Computed properties of Hf4ZnP (I422)

Hf4ZnP was derived from Hf4AlP (I422; itself a constructed crystal) by replacing Al by Zn.

The geometry is from r2SCAN (our DFT code, 500 eV cutoff) under symmetry constraints. Values from PBEsol (our DFT code) follow a separate relaxation.

Computing times, on virtual CPUs of a shared AMD EPYC server
Method | k-points | One run
r2SCAN (our DFT code) | 8×8×8 | 90 s on 1 CPU
PBEsol (our DFT code) | 8×8×8 | 52 s on 1 CPU
v2-sregTM (VASP) | 8×8×8 | not given
r2SCAN+D3(BJ) (our DFT code) | 8×8×8 | 50 s on 1 CPU
HSE06 (our DFT code) | 7×7×7 | 2.4 min on 6 CPUs
One run is the wall time to compute the 6-atom cell from scratch, at fixed geometry with those k-points, plus any analysis of its bands, orbitals and charges, which differs between methods.

The formation energy's elemental references include orthorhombic P. The plasma energy is the unscreened one, from the bands' slopes on the Fermi surface, which was sampled on a fine grid of its own, and not on the k-mesh. It is not the plasmon's energy, which is shifted by transitions between bands. Among metals that have been measured, Drude fits to optical data mostly come within 10% of such values for simple and noble metals. They are up to about 40% lower for transition metals and their compounds, and lower still for strongly correlated ones. The mean over directions is a root mean square. Spin-orbit coupling can matter with Hf: in tests on metals with 5d elements, it lowered the plasma energy by 5% typically and 17% at most. The resistivity is only the part that phonons cause in a perfect, ordered crystal, by the Boltzmann equation with harmonic phonons and no thermal expansion. In tests, half of 74 compounds measured 1.1 to 2 times r2SCAN's value, or 1.2 to 2.1 times PBEsol's, in part from their defects. A quarter measured more, carbides often several times as much, and a few about a third less than was computed. Spin-orbit coupling is left out, and can matter with Hf: in tests with Ta, W, Re, Ir and Pt, leaving it out put the resistivity 4 to 36% low. With a mean free path under about 3 nm a real metal's resistivity begins to saturate. That is left out, and may be why PBEsol puts titanium's and vanadium's about 25% high. Vanadium's is 60% high in r2SCAN, which makes its coupling too strong. The mean over directions is the inverse of the mean conductivity, and is near a polycrystal's value.

Method | Formation energy (eV/atom) | Volume per atom (Å³) | Resistivity from phonons at 300 K (mean over directions), in μΩ cm | Drude plasma energy (mean over directions), in eV
r2SCAN | −0.667 | 18.46 | n/a | 3.12
PBEsol | −0.652 | 17.99 | 53.6 | 3.35

It has no band gap in r2SCAN, and the states at the Fermi level are mainly Hf d. It has none in HSE06 either.

At 0 K, PBEsol finds no imaginary vibration in a supercell of 162 atoms.

{"space_group": "I422 (No. 97)", "abc_angstrom": [6.493, 6.493, 5.256], "angles": [90, 90, 90], "sites": [["Zn", "2a", 0, 0, 0], ["P", "2b", 0, 0, 0.5], ["Hf", "8j", 0.3439, 0.1561, 0.25]]}